Relaxed structures from a DFT study of the B20 CoSi(001) / one sheet of graphene / B20 CoSi(001) junction

They can include metastable forms and reference structures, such as a clean host or a free molecule. Learned potentials proposed many of the starting structures, and made any amorphous part.

The stack (C30Co80Si80), relaxed in r2SCAN+rVV10 under constraints:
190
Lattice="8.7998 0 0 0.1702 8.7965 0 0 0 39" pbc="T T F"
Si 0.068 0.872 6.549
Si 4.468 0.872 6.549
Co 0.981 3.114 6.5
Co 5.381 3.114 6.5
Si 0.153 5.27 6.549
Si 4.553 5.27 6.549
Co 1.066 7.512 6.5
Co 5.466 7.512 6.5
Co 2.22 0.921 7.409
Co 6.62 0.921 7.409
Si 3.131 3.069 7.367
Si 7.531 3.069 7.367
Co 2.305 5.32 7.409
Co 6.705 5.32 7.409
Si 3.216 7.467 7.367
Si 7.616 7.467 7.367
Co 4.397 0.003 8.678
Co 8.797 0.003 8.678
Si 0.91 2.245 8.727
Si 5.31 2.245 8.727
Co 4.482 4.402 8.678
Co 8.882 4.402 8.678
Si 0.995 6.644 8.727
Si 5.395 6.644 8.727
Si 2.247 0.048 9.545
Si 6.647 0.048 9.545
Si 2.332 4.447 9.545
Si 6.732 4.447 9.545
Co 3.158 2.196 9.587
Co 7.558 2.196 9.587
Co 3.243 6.594 9.587
Co 7.643 6.594 9.587
Si 0.068 0.867 10.913
Si 4.467 0.867 10.913
Co 0.98 3.109 10.865
Co 5.379 3.109 10.864
Si 0.153 5.266 10.914
Si 4.551 5.265 10.914
Co 1.065 7.507 10.865
Co 5.464 7.507 10.864
Si 3.128 3.07 11.722
Si 7.529 3.07 11.72
Si 3.214 7.468 11.722
Si 7.614 7.467 11.721
Co 2.221 0.917 11.757
Co 6.62 0.915 11.755
Co 2.305 5.315 11.758
Co 6.704 5.314 11.756
Co 4.381 0.003 13.044
Co 8.784 0.003 13.043
Co 4.464 4.398 13.045
Co 8.866 4.4 13.044
Si 0.91 2.236 13.098
Si 5.308 2.234 13.098
Si 0.994 6.633 13.101
Si 5.392 6.632 13.098
Si 2.237 0.06 13.909
Si 6.638 0.053 13.902
Co 3.163 2.204 13.916
Co 7.564 2.201 13.907
Si 2.32 4.459 13.911
Si 6.718 4.453 13.905
Co 3.25 6.6 13.912
Co 7.647 6.595 13.908
Co 0.951 3.126 15.195
Co 5.349 3.121 15.194
Co 1.033 7.525 15.196
Co 5.431 7.523 15.193
Si 0.069 0.897 15.414
Si 4.466 0.896 15.416
Si 0.144 5.298 15.431
Si 4.542 5.293 15.432
Co 6.665 0.946 15.993
Co 2.262 0.96 16.012
Si 3.122 3.167 16.003
Si 7.523 3.155 15.986
Co 6.737 5.344 16.005
Co 2.338 5.361 16.013
Si 7.602 7.546 15.991
Si 3.203 7.557 15.994
C 0.353 0.24 19.146
C 2.712 0.826 19.114
C 1.353 1.22 19.112
C 3.715 1.805 19.147
C 7.429 2.002 19.146
C 0.986 2.586 19.147
C 8.431 2.982 19.13
C 5.701 3.758 19.148
C 8.063 4.347 19.126
C 6.702 4.739 19.104
C 1.618 4.93 19.14
C 0.261 5.327 19.144
C 3.979 5.515 19.142
C 2.618 5.909 19.134
C 6.332 6.104 19.116
C 4.975 6.496 19.134
C 4.608 7.86 19.141
C 3.251 8.255 19.15
C 5.435 0.046 19.155
C 7.798 0.635 19.159
C 5.069 1.411 19.163
C 6.068 2.393 19.171
C 3.347 3.171 19.17
C 1.987 3.564 19.183
C 4.347 4.151 19.153
C 8.694 6.692 19.16
C 7.334 7.085 19.165
C 2.249 7.276 19.173
C 0.891 7.672 19.171
C 6.964 8.45 19.178
Si 3.024 1.018 22.285
Si 7.429 1.009 22.3
Co 2.266 3.239 22.266
Co 6.658 3.222 22.295
Si 3.113 5.418 22.285
Si 7.511 5.401 22.3
Co 2.353 7.63 22.272
Co 6.76 7.624 22.283
Si 0.073 3.299 22.879
Si 4.467 3.301 22.879
Si 0.163 7.696 22.877
Si 4.559 7.695 22.868
Co 0.86 1.062 23.082
Co 5.257 1.057 23.083
Co 0.943 5.458 23.086
Co 5.344 5.46 23.087
Co 3.122 1.973 24.368
Co 7.524 1.969 24.377
Si 2.282 4.129 24.378
Si 6.68 4.128 24.388
Co 3.21 6.372 24.37
Co 7.61 6.369 24.374
Si 2.367 8.527 24.378
Si 6.765 8.525 24.385
Si 0.868 1.948 25.192
Si 5.266 1.947 25.191
Co 4.429 4.191 25.237
Co 8.83 4.191 25.238
Si 0.954 6.347 25.192
Si 5.351 6.348 25.192
Co 4.514 8.589 25.236
Co 8.916 8.589 25.238
Co 2.216 3.277 26.524
Co 6.616 3.276 26.527
Co 2.302 7.676 26.524
Co 6.701 7.674 26.527
Si 3.042 1.115 26.567
Si 7.442 1.113 26.569
Si 3.127 5.513 26.567
Si 7.527 5.512 26.569
Co 0.89 1.071 27.418
Co 5.289 1.071 27.418
Si 0.067 3.321 27.377
Si 4.466 3.321 27.376
Co 0.975 5.469 27.418
Co 5.374 5.469 27.418
Si 0.152 7.72 27.376
Si 4.551 7.72 27.376
Co 3.117 1.985 28.695
Co 7.517 1.985 28.695
Si 2.289 4.141 28.745
Si 6.689 4.141 28.745
Co 3.202 6.383 28.695
Co 7.602 6.383 28.695
Si 2.374 8.539 28.745
Si 6.774 8.539 28.745
Si 0.867 1.94 29.562
Si 5.267 1.94 29.562
Co 4.441 4.191 29.604
Co 8.841 4.191 29.604
Si 0.952 6.338 29.562
Si 5.352 6.338 29.562
Co 4.526 8.589 29.604
Co 8.926 8.589 29.604
Si 3.046 1.116 30.923
Si 7.446 1.116 30.923
Co 2.218 3.272 30.874
Co 6.618 3.272 30.874
Si 3.131 5.515 30.923
Si 7.531 5.515 30.923
Co 2.303 7.671 30.874
Co 6.703 7.671 30.874
Si 0.068 3.317 31.74
Si 4.468 3.317 31.74
Si 0.153 7.716 31.74
Si 4.553 7.716 31.74
Co 0.894 1.067 31.782
Co 5.294 1.067 31.782
Co 0.979 5.465 31.782
Co 5.379 5.465 31.782

The stack (C30Co80Si80), relaxed in r2SCAN+rVV10 under constraints:
190
Lattice="8.7998 0 0 0.1702 8.7965 0 0 0 39" pbc="T T F"
Si 0.068 0.872 6.549
Si 4.468 0.872 6.549
Co 0.981 3.114 6.5
Co 5.381 3.114 6.5
Si 0.153 5.27 6.549
Si 4.553 5.27 6.549
Co 1.066 7.512 6.5
Co 5.466 7.512 6.5
Co 2.22 0.921 7.409
Co 6.62 0.921 7.409
Si 3.131 3.069 7.367
Si 7.531 3.069 7.367
Co 2.305 5.32 7.409
Co 6.705 5.32 7.409
Si 3.216 7.467 7.367
Si 7.616 7.467 7.367
Co 4.397 0.003 8.678
Co 8.797 0.003 8.678
Si 0.91 2.245 8.727
Si 5.31 2.245 8.727
Co 4.482 4.402 8.678
Co 8.882 4.402 8.678
Si 0.995 6.644 8.727
Si 5.395 6.644 8.727
Si 2.247 0.048 9.545
Si 6.647 0.048 9.545
Si 2.332 4.447 9.545
Si 6.732 4.447 9.545
Co 3.158 2.196 9.587
Co 7.558 2.196 9.587
Co 3.243 6.594 9.587
Co 7.643 6.594 9.587
Si 0.068 0.868 10.913
Si 4.468 0.867 10.913
Co 0.98 3.109 10.865
Co 5.379 3.109 10.865
Si 0.153 5.266 10.914
Si 4.552 5.265 10.914
Co 1.065 7.507 10.865
Co 5.464 7.507 10.864
Si 3.129 3.07 11.722
Si 7.529 3.069 11.721
Si 3.214 7.469 11.721
Si 7.614 7.468 11.721
Co 2.221 0.918 11.757
Co 6.62 0.915 11.755
Co 2.305 5.315 11.757
Co 6.704 5.314 11.756
Co 4.382 0.004 13.044
Co 8.784 0.003 13.043
Co 4.465 4.399 13.045
Co 8.866 4.401 13.044
Si 0.91 2.237 13.099
Si 5.309 2.234 13.099
Si 0.994 6.634 13.1
Si 5.393 6.633 13.097
Si 2.237 0.062 13.909
Si 6.639 0.054 13.904
Co 3.164 2.205 13.917
Co 7.564 2.201 13.907
Si 2.32 4.461 13.91
Si 6.719 4.453 13.905
Co 3.25 6.603 13.909
Co 7.647 6.595 13.909
Co 0.95 3.128 15.195
Co 5.349 3.122 15.197
Co 1.034 7.527 15.194
Co 5.433 7.523 15.192
Si 0.071 0.898 15.416
Si 4.469 0.897 15.421
Si 0.143 5.299 15.43
Si 4.543 5.294 15.425
Co 6.669 0.944 15.999
Co 2.265 0.964 16.012
Si 3.12 3.171 16.001
Si 7.523 3.154 15.988
Co 6.734 5.342 16.006
Co 2.338 5.368 16.007
Si 7.604 7.542 15.993
Si 3.205 7.563 15.99
C 0.158 0.373 19.139
C 7.602 0.768 19.143
C 2.515 0.958 19.112
C 1.157 1.353 19.113
C 3.519 1.938 19.146
C 7.232 2.135 19.136
C 0.791 2.719 19.141
C 8.235 3.115 19.125
C 5.506 3.891 19.136
C 7.868 4.481 19.12
C 6.506 4.873 19.095
C 1.423 5.064 19.143
C 8.866 5.461 19.146
C 3.785 5.649 19.143
C 2.423 6.042 19.138
C 6.137 6.238 19.125
C 4.782 6.631 19.138
C 4.414 7.994 19.147
C 5.24 0.18 19.155
C 4.875 1.545 19.161
C 5.873 2.527 19.161
C 3.151 3.304 19.176
C 1.791 3.697 19.179
C 4.152 4.285 19.154
C 8.499 6.826 19.162
C 7.138 7.218 19.178
C 2.053 7.409 19.173
C 0.696 7.805 19.164
C 3.056 8.388 19.154
C 6.768 8.584 19.174
Si 3.083 1.106 22.288
Si 7.486 1.095 22.296
Co 2.329 3.329 22.269
Co 6.722 3.31 22.296
Si 3.174 5.51 22.284
Si 7.573 5.49 22.298
Co 2.409 7.723 22.271
Co 6.815 7.709 22.277
Si 0.135 3.387 22.881
Si 4.53 3.389 22.881
Si 0.218 7.784 22.871
Si 4.616 7.783 22.864
Co 5.316 1.146 23.082
Co 0.917 1.151 23.08
Co 1.004 5.547 23.085
Co 5.404 5.547 23.086
Co 3.183 2.062 24.369
Co 7.585 2.056 24.375
Si 2.343 4.219 24.379
Si 6.741 4.215 24.387
Co 3.269 6.461 24.37
Co 7.67 6.457 24.372
Si 2.425 8.616 24.378
Si 6.824 8.611 24.381
Si 0.928 2.035 25.191
Si 5.327 2.034 25.19
Co 0.091 4.279 25.237
Co 4.49 4.279 25.237
Si 1.013 6.435 25.191
Si 5.411 6.435 25.191
Co 0.176 8.676 25.236
Co 4.573 8.677 25.235
Co 2.277 3.365 26.523
Co 6.676 3.363 26.526
Co 2.362 7.763 26.523
Co 6.762 7.762 26.525
Si 3.103 1.202 26.566
Si 7.502 1.2 26.568
Si 3.188 5.601 26.566
Si 7.588 5.599 26.568
Co 0.951 1.158 27.417
Co 5.35 1.158 27.417
Si 0.128 3.409 27.376
Si 4.527 3.409 27.376
Co 1.036 5.557 27.417
Co 5.435 5.557 27.417
Si 0.212 7.807 27.375
Si 4.612 7.807 27.375
Co 3.178 2.072 28.694
Co 7.578 2.072 28.694
Si 2.35 4.228 28.743
Si 6.75 4.228 28.743
Co 3.263 6.47 28.694
Co 7.663 6.47 28.694
Si 2.435 8.626 28.743
Si 6.835 8.626 28.743
Si 0.928 2.027 29.561
Si 5.328 2.027 29.561
Co 0.102 4.278 29.603
Co 4.502 4.278 29.603
Si 1.013 6.425 29.561
Si 5.413 6.425 29.561
Co 0.187 8.676 29.603
Co 4.587 8.676 29.603
Si 3.107 1.204 30.921
Si 7.507 1.204 30.921
Co 2.279 3.36 30.872
Co 6.679 3.36 30.872
Si 3.192 5.602 30.921
Si 7.592 5.602 30.921
Co 2.364 7.758 30.872
Co 6.764 7.758 30.872
Si 0.129 3.405 31.739
Si 4.529 3.405 31.739
Si 0.214 7.803 31.739
Si 4.614 7.803 31.739
Co 0.955 1.154 31.781
Co 5.355 1.154 31.781
Co 1.04 5.552 31.781
Co 5.44 5.552 31.781

The stack (C30Co80Si80), relaxed in r2SCAN+rVV10 under constraints:
190
Lattice="8.7998 0 0 0.1702 8.7965 0 0 0 39" pbc="T T F"
Si 0.068 0.872 6.549
Si 4.468 0.872 6.549
Co 0.981 3.114 6.5
Co 5.381 3.114 6.5
Si 0.153 5.27 6.549
Si 4.553 5.27 6.549
Co 1.066 7.512 6.5
Co 5.466 7.512 6.5
Co 2.22 0.921 7.409
Co 6.62 0.921 7.409
Si 3.131 3.069 7.367
Si 7.531 3.069 7.367
Co 2.305 5.32 7.409
Co 6.705 5.32 7.409
Si 3.216 7.467 7.367
Si 7.616 7.467 7.367
Co 4.397 0.003 8.678
Co 8.797 0.003 8.678
Si 0.91 2.245 8.727
Si 5.31 2.245 8.727
Co 4.482 4.402 8.678
Co 8.882 4.402 8.678
Si 0.995 6.644 8.727
Si 5.395 6.644 8.727
Si 2.247 0.048 9.545
Si 6.647 0.048 9.545
Si 2.332 4.447 9.545
Si 6.732 4.447 9.545
Co 3.158 2.196 9.587
Co 7.558 2.196 9.587
Co 3.243 6.594 9.587
Co 7.643 6.594 9.587
Si 0.069 0.868 10.913
Si 4.469 0.868 10.914
Co 0.981 3.109 10.865
Co 5.381 3.108 10.865
Si 0.154 5.266 10.913
Si 4.554 5.265 10.913
Co 1.066 7.507 10.864
Co 5.466 7.507 10.864
Si 3.131 3.07 11.722
Si 7.531 3.069 11.722
Si 3.216 7.469 11.72
Si 7.616 7.468 11.721
Co 2.222 0.918 11.757
Co 6.622 0.916 11.757
Co 2.307 5.315 11.755
Co 6.707 5.313 11.755
Co 4.385 0.002 13.044
Co 8.785 0.003 13.043
Co 4.47 4.399 13.043
Co 8.87 4.4 13.043
Si 0.912 2.236 13.1
Si 5.311 2.233 13.1
Si 0.998 6.634 13.099
Si 5.399 6.633 13.097
Si 2.24 0.061 13.907
Si 6.642 0.055 13.908
Co 3.168 2.204 13.914
Co 7.566 2.2 13.912
Si 2.325 4.459 13.905
Si 6.724 4.45 13.903
Co 3.255 6.605 13.907
Co 7.651 6.597 13.907
Co 0.952 3.129 15.196
Co 5.35 3.121 15.199
Co 1.038 7.525 15.193
Co 5.44 7.522 15.193
Si 0.071 0.897 15.423
Si 4.472 0.896 15.428
Si 0.149 5.299 15.424
Si 4.549 5.294 15.418
Co 6.673 0.945 16.008
Co 2.265 0.962 16.005
Si 3.12 3.168 15.997
Si 7.523 3.154 15.997
Co 6.739 5.34 15.995
Co 2.346 5.367 15.994
Si 7.611 7.541 15.996
Si 3.213 7.566 15.989
C 7.26 0.877 19.131
C 4.902 0.292 19.179
C 8.619 0.485 19.151
C 2.176 1.069 19.156
C 0.817 1.464 19.158
C 4.536 1.655 19.174
C 3.179 2.048 19.176
C 6.89 2.244 19.155
C 5.533 2.636 19.17
C 0.453 2.83 19.18
C 7.894 3.224 19.187
C 2.808 3.415 19.208
C 1.45 3.808 19.189
C 5.168 4 19.184
C 3.811 4.395 19.207
C 7.527 4.591 19.177
C 6.166 4.983 19.16
C 1.082 5.173 19.17
C 8.527 5.57 19.167
C 3.443 5.76 19.181
C 2.082 6.154 19.17
C 5.798 6.348 19.174
C 4.442 6.74 19.192
C 8.157 6.935 19.163
C 6.797 7.329 19.171
C 1.713 7.519 19.176
C 0.358 7.916 19.164
C 4.074 8.105 19.213
C 2.713 8.497 19.191
C 6.428 8.693 19.151
Si 2.664 1.449 22.343
Si 7.066 1.44 22.346
Co 3.506 3.633 22.334
Co 7.905 3.622 22.338
Si 2.75 5.85 22.341
Co 3.6 8.031 22.334
Si 7.148 5.84 22.353
Co 7.998 8.016 22.351
Si 1.301 3.559 22.926
Si 5.701 3.56 22.926
Si 1.393 7.954 22.931
Si 5.79 7.957 22.936
Co 0.433 1.397 23.137
Co 4.831 1.401 23.136
Co 0.519 5.795 23.14
Co 4.916 5.798 23.142
Co 2.567 0.489 24.426
Co 6.966 0.488 24.431
Si 3.494 2.731 24.435
Si 7.894 2.726 24.438
Co 2.65 4.888 24.425
Co 7.05 4.883 24.43
Si 3.58 7.129 24.436
Si 7.98 7.123 24.443
Si 0.424 0.511 25.246
Si 4.823 0.512 25.245
Si 0.509 4.908 25.247
Si 4.907 4.909 25.247
Co 1.347 2.666 25.292
Co 5.745 2.667 25.293
Co 1.432 7.064 25.293
Co 5.831 7.064 25.294
Si 2.649 1.346 26.622
Si 7.049 1.346 26.624
Co 3.559 3.581 26.58
Co 7.96 3.58 26.581
Si 2.735 5.744 26.623
Si 7.134 5.743 26.624
Co 3.645 7.98 26.58
Co 8.046 7.979 26.582
Si 1.31 3.536 27.431
Si 5.71 3.536 27.431
Si 1.396 7.935 27.432
Si 5.795 7.935 27.432
Co 0.402 1.388 27.473
Co 4.801 1.389 27.473
Co 0.487 5.787 27.473
Co 4.886 5.787 27.473
Co 2.575 0.475 28.75
Co 6.975 0.475 28.75
Si 3.488 2.717 28.799
Si 7.888 2.717 28.799
Co 2.66 4.873 28.75
Co 7.06 4.873 28.75
Si 3.573 7.115 28.799
Si 7.973 7.115 28.799
Si 0.425 0.52 29.617
Si 4.825 0.52 29.617
Si 0.511 4.918 29.617
Si 4.91 4.918 29.617
Co 1.336 2.667 29.659
Co 5.736 2.667 29.659
Co 1.422 7.066 29.659
Co 5.821 7.066 29.659
Co 3.559 3.585 30.928
Co 7.959 3.585 30.928
Co 3.644 7.984 30.928
Co 8.044 7.984 30.928
Si 2.646 1.343 30.977
Si 7.046 1.343 30.977
Si 2.731 5.742 30.977
Si 7.131 5.742 30.977
Co 0.398 1.393 31.837
Co 4.798 1.393 31.837
Si 1.309 3.54 31.795
Si 5.709 3.54 31.795
Co 0.483 5.791 31.837
Co 4.883 5.791 31.837
Si 1.394 7.939 31.795
Si 5.794 7.939 31.795

The stack (C30Co80Si80), relaxed in r2SCAN+rVV10 under constraints:
190
Lattice="8.7998 0 0 0.1702 8.7965 0 0 0 39" pbc="T T F"
Si 0.068 0.872 6.549
Si 4.468 0.872 6.549
Co 0.981 3.114 6.5
Co 5.381 3.114 6.5
Si 0.153 5.27 6.549
Si 4.553 5.27 6.549
Co 1.066 7.512 6.5
Co 5.466 7.512 6.5
Co 2.22 0.921 7.409
Co 6.62 0.921 7.409
Si 3.131 3.069 7.367
Si 7.531 3.069 7.367
Co 2.305 5.32 7.409
Co 6.705 5.32 7.409
Si 3.216 7.467 7.367
Si 7.616 7.467 7.367
Co 4.397 0.003 8.678
Co 8.797 0.003 8.678
Si 0.91 2.245 8.727
Si 5.31 2.245 8.727
Co 4.482 4.402 8.678
Co 8.882 4.402 8.678
Si 0.995 6.644 8.727
Si 5.395 6.644 8.727
Si 2.247 0.048 9.545
Si 6.647 0.048 9.545
Si 2.332 4.447 9.545
Si 6.732 4.447 9.545
Co 3.158 2.196 9.587
Co 7.558 2.196 9.587
Co 3.243 6.594 9.587
Co 7.643 6.594 9.587
Si 0.068 0.867 10.914
Si 4.467 0.867 10.914
Co 0.98 3.109 10.865
Co 5.379 3.109 10.865
Si 0.153 5.265 10.913
Si 4.553 5.266 10.914
Co 1.065 7.507 10.864
Co 5.464 7.508 10.865
Si 3.129 3.069 11.722
Si 7.529 3.07 11.721
Si 3.214 7.468 11.722
Si 7.614 7.469 11.72
Co 2.22 0.916 11.758
Co 6.62 0.918 11.756
Co 2.306 5.314 11.756
Co 6.705 5.315 11.755
Co 4.38 0.001 13.045
Co 8.781 0.002 13.044
Co 4.467 4.401 13.045
Co 8.868 4.4 13.043
Si 0.909 2.234 13.101
Si 5.308 2.235 13.101
Si 0.996 6.634 13.098
Si 5.394 6.633 13.1
Si 2.235 0.058 13.91
Si 6.634 0.058 13.903
Co 3.163 2.201 13.912
Co 7.564 2.203 13.911
Si 2.322 4.452 13.907
Si 6.723 4.456 13.905
Co 3.248 6.599 13.913
Co 7.651 6.604 13.907
Co 0.946 3.124 15.198
Co 5.347 3.13 15.196
Co 1.036 7.523 15.195
Co 5.433 7.524 15.196
Si 0.06 0.898 15.433
Si 4.456 0.897 15.431
Si 0.151 5.294 15.415
Si 4.548 5.298 15.423
Co 2.257 0.953 16.012
Co 6.649 0.958 15.993
Si 3.117 3.153 16
Si 7.515 3.159 15.997
Co 2.342 5.345 16.003
Co 6.748 5.36 15.993
Si 3.205 7.552 16
Si 7.608 7.566 15.987
C 1.464 0.11 19.158
C 0.107 0.505 19.18
C 3.825 0.696 19.164
C 2.465 1.09 19.152
C 6.18 1.282 19.185
C 4.822 1.676 19.193
C 8.541 1.868 19.211
C 7.181 2.261 19.229
C 2.095 2.457 19.192
C 0.738 2.85 19.208
C 4.455 3.041 19.217
C 3.096 3.436 19.207
C 5.453 4.021 19.242
C 0.371 4.215 19.199
C 7.814 4.608 19.222
C 2.728 4.803 19.174
C 1.369 5.196 19.159
C 5.086 5.387 19.211
C 3.73 5.782 19.184
C 7.446 5.974 19.189
C 6.086 6.367 19.19
C 1.003 6.562 19.163
C 8.447 6.956 19.169
C 3.362 7.149 19.163
C 2.002 7.541 19.168
C 5.719 7.732 19.175
C 4.362 8.128 19.164
C 8.079 8.32 19.175
C 6.719 8.712 19.171
C 6.812 3.628 19.26
Si 3.176 1.245 22.507
Si 7.575 1.249 22.514
Co 2.362 3.418 22.507
Co 6.76 3.423 22.505
Si 3.275 5.592 22.516
Si 7.672 5.596 22.515
Si 1.888 7.691 22.511
Si 6.287 7.692 22.522
Co 4.101 7.923 22.828
Co 8.503 7.925 22.825
Si 0.158 3.441 23.076
Si 4.558 3.441 23.077
Co 1.001 1.211 23.305
Co 5.401 1.212 23.306
Co 1.049 5.609 23.279
Co 5.447 5.61 23.284
Co 3.181 2.159 24.615
Co 7.58 2.163 24.616
Si 2.336 4.315 24.621
Si 6.736 4.317 24.621
Co 3.191 6.538 24.618
Co 7.59 6.542 24.617
Si 2.49 8.738 24.661
Si 6.89 8.741 24.665
Si 0.923 2.116 25.413
Si 5.322 2.116 25.414
Si 0.974 6.535 25.371
Si 5.374 6.535 25.373
Co 4.482 4.35 25.464
Co 8.883 4.351 25.463
Co 0.192 8.753 25.476
Co 4.591 8.752 25.477
Si 3.103 1.276 26.8
Si 7.504 1.277 26.8
Co 2.259 3.438 26.757
Co 6.659 3.438 26.757
Si 3.159 5.673 26.784
Si 7.559 5.673 26.783
Co 2.351 7.839 26.769
Co 6.751 7.839 26.77
Co 0.942 1.233 27.644
Co 5.342 1.233 27.645
Si 0.111 3.486 27.603
Si 4.511 3.485 27.604
Co 1.016 5.626 27.642
Co 5.416 5.626 27.642
Si 0.204 7.874 27.605
Si 4.604 7.874 27.605
Co 3.163 2.144 28.922
Co 7.563 2.144 28.922
Co 3.248 6.543 28.922
Co 7.648 6.543 28.922
Si 2.335 4.301 28.971
Si 6.735 4.301 28.971
Si 2.42 8.699 28.971
Si 6.82 8.699 28.971
Si 0.913 2.099 29.789
Si 5.313 2.099 29.789
Co 0.087 4.35 29.831
Co 4.487 4.35 29.831
Si 0.998 6.498 29.789
Si 5.398 6.498 29.789
Co 0.172 8.749 29.831
Co 4.572 8.749 29.831
Si 3.092 1.276 31.149
Si 7.492 1.276 31.149
Co 2.264 3.432 31.1
Co 6.664 3.432 31.1
Si 3.177 5.674 31.149
Si 7.577 5.674 31.149
Co 2.349 7.83 31.1
Co 6.749 7.83 31.1
Co 0.94 1.226 32.009
Co 5.34 1.226 32.009
Si 0.114 3.477 31.967
Si 4.514 3.477 31.967
Co 1.025 5.624 32.009
Co 5.425 5.624 32.009
Si 0.199 7.875 31.967
Si 4.599 7.875 31.967

The stack (C30Co80Si80), relaxed in r2SCAN+rVV10 under constraints:
190
Lattice="8.7998 0 0 0.1702 8.7965 0 0 0 39" pbc="T T F"
Si 0.068 0.872 6.549
Si 4.468 0.872 6.549
Co 0.981 3.114 6.5
Co 5.381 3.114 6.5
Si 0.153 5.27 6.549
Si 4.553 5.27 6.549
Co 1.066 7.512 6.5
Co 5.466 7.512 6.5
Co 2.22 0.921 7.409
Co 6.62 0.921 7.409
Si 3.131 3.069 7.367
Si 7.531 3.069 7.367
Co 2.305 5.32 7.409
Co 6.705 5.32 7.409
Si 3.216 7.467 7.367
Si 7.616 7.467 7.367
Co 4.397 0.003 8.678
Co 8.797 0.003 8.678
Si 0.91 2.245 8.727
Si 5.31 2.245 8.727
Co 4.482 4.402 8.678
Co 8.882 4.402 8.678
Si 0.995 6.644 8.727
Si 5.395 6.644 8.727
Si 2.247 0.048 9.545
Si 6.647 0.048 9.545
Si 2.332 4.447 9.545
Si 6.732 4.447 9.545
Co 3.158 2.196 9.587
Co 7.558 2.196 9.587
Co 3.243 6.594 9.587
Co 7.643 6.594 9.587
Si 0.073 0.874 10.926
Si 4.472 0.874 10.926
Co 0.988 3.115 10.868
Co 5.388 3.115 10.868
Si 0.157 5.272 10.926
Si 4.557 5.272 10.926
Co 1.073 7.513 10.867
Co 5.473 7.513 10.867
Si 3.133 3.074 11.73
Si 7.534 3.074 11.729
Si 3.219 7.473 11.729
Si 7.619 7.472 11.728
Co 2.224 0.926 11.773
Co 6.624 0.925 11.772
Co 2.309 5.324 11.773
Co 6.709 5.323 11.772
Si 0.925 2.239 13.121
Si 5.323 2.238 13.12
Co 4.469 4.391 13.054
Co 8.869 4.391 13.054
Si 1.01 6.637 13.12
Si 5.409 6.636 13.119
Co 4.555 8.791 13.054
Co 8.956 8.79 13.053
Si 2.251 0.061 13.93
Si 6.652 0.056 13.926
Co 3.183 2.213 13.936
Co 7.583 2.209 13.932
Si 2.335 4.46 13.93
Si 6.734 4.454 13.926
Co 3.268 6.61 13.933
Co 7.668 6.606 13.93
Co 5.358 3.148 15.21
Co 0.96 3.153 15.209
Co 5.444 7.549 15.205
Co 1.044 7.55 15.208
Si 0.05 0.915 15.48
Si 4.447 0.914 15.483
Si 0.124 5.314 15.488
Si 4.524 5.311 15.484
Co 6.653 0.967 16.044
Co 6.723 5.365 16.043
Co 2.249 0.979 16.052
Si 7.518 3.147 16.057
Si 3.115 3.157 16.064
Co 2.326 5.383 16.051
Si 7.599 7.536 16.059
Si 3.203 7.553 16.06
C 5.082 0.096 19.313
C 8.8 0.289 19.305
C 7.441 0.684 19.31
C 2.357 0.875 19.283
C 0.999 1.269 19.287
C 4.716 1.461 19.316
C 3.359 1.854 19.305
C 7.073 2.05 19.304
C 5.714 2.442 19.317
C 0.632 2.635 19.304
C 8.075 3.03 19.296
C 2.991 3.22 19.326
C 1.632 3.614 19.326
C 5.348 3.807 19.303
C 3.992 4.201 19.313
C 7.708 4.396 19.294
C 6.347 4.789 19.282
C 1.264 4.98 19.307
C 8.707 5.376 19.311
C 3.625 5.565 19.302
C 2.264 5.959 19.3
C 5.979 6.154 19.297
C 4.623 6.546 19.299
C 8.339 6.741 19.322
C 6.979 7.134 19.329
C 1.895 7.325 19.322
C 0.537 7.721 19.319
C 4.255 7.91 19.303
C 2.895 8.304 19.309
C 6.611 8.499 19.326
Si 3.172 5.393 22.546
Si 3.083 0.988 22.551
Si 7.484 0.978 22.552
Co 2.314 3.187 22.557
Co 6.711 3.173 22.572
Si 7.572 5.378 22.554
Co 2.391 7.583 22.559
Co 6.794 7.572 22.561
Si 0.115 3.249 23.149
Si 4.512 3.249 23.148
Si 0.194 7.645 23.139
Si 4.593 7.644 23.132
Co 0.928 1.004 23.392
Co 5.328 0.999 23.393
Co 1.016 5.4 23.394
Co 5.415 5.398 23.394
Co 3.197 1.931 24.672
Co 7.599 1.926 24.674
Si 2.356 4.094 24.683
Si 6.756 4.091 24.687
Co 3.284 6.33 24.672
Co 7.684 6.327 24.674
Si 2.439 8.491 24.682
Si 6.838 8.487 24.683
Si 0.94 1.908 25.493
Si 5.34 1.907 25.492
Co 0.096 4.159 25.548
Co 4.495 4.16 25.547
Si 1.025 6.307 25.492
Si 5.425 6.307 25.492
Co 0.179 8.558 25.547
Co 4.578 8.558 25.547
Co 2.281 3.232 26.829
Co 6.68 3.231 26.83
Co 2.366 7.63 26.829
Co 6.766 7.629 26.83
Si 3.107 1.072 26.88
Si 7.507 1.071 26.881
Si 3.192 5.471 26.88
Si 7.592 5.47 26.881
Co 0.957 1.026 27.735
Co 5.356 1.026 27.735
Si 0.134 3.277 27.684
Si 4.533 3.277 27.684
Co 1.042 5.425 27.735
Co 5.442 5.425 27.734
Si 0.218 7.675 27.683
Si 4.618 7.675 27.683
Co 3.181 1.948 29.016
Co 7.581 1.948 29.016
Co 3.266 6.346 29.016
Co 7.666 6.346 29.016
Si 2.353 4.104 29.065
Si 6.753 4.104 29.065
Si 2.438 8.502 29.065
Si 6.838 8.502 29.065
Si 0.931 1.902 29.882
Si 5.331 1.902 29.882
Co 0.105 4.153 29.924
Co 4.505 4.153 29.924
Si 1.016 6.301 29.882
Si 5.416 6.301 29.882
Co 0.19 8.552 29.924
Co 4.59 8.552 29.924
Si 3.11 1.079 31.243
Si 7.51 1.079 31.243
Co 2.282 3.235 31.194
Co 6.682 3.235 31.194
Si 3.195 5.477 31.243
Si 7.595 5.477 31.243
Co 2.367 7.633 31.194
Co 6.767 7.633 31.194
Co 0.958 1.029 32.102
Co 5.358 1.029 32.102
Si 0.132 3.28 32.06
Si 4.532 3.28 32.06
Co 1.043 5.428 32.102
Co 5.443 5.428 32.102
Si 0.217 7.678 32.06
Si 4.617 7.678 32.06
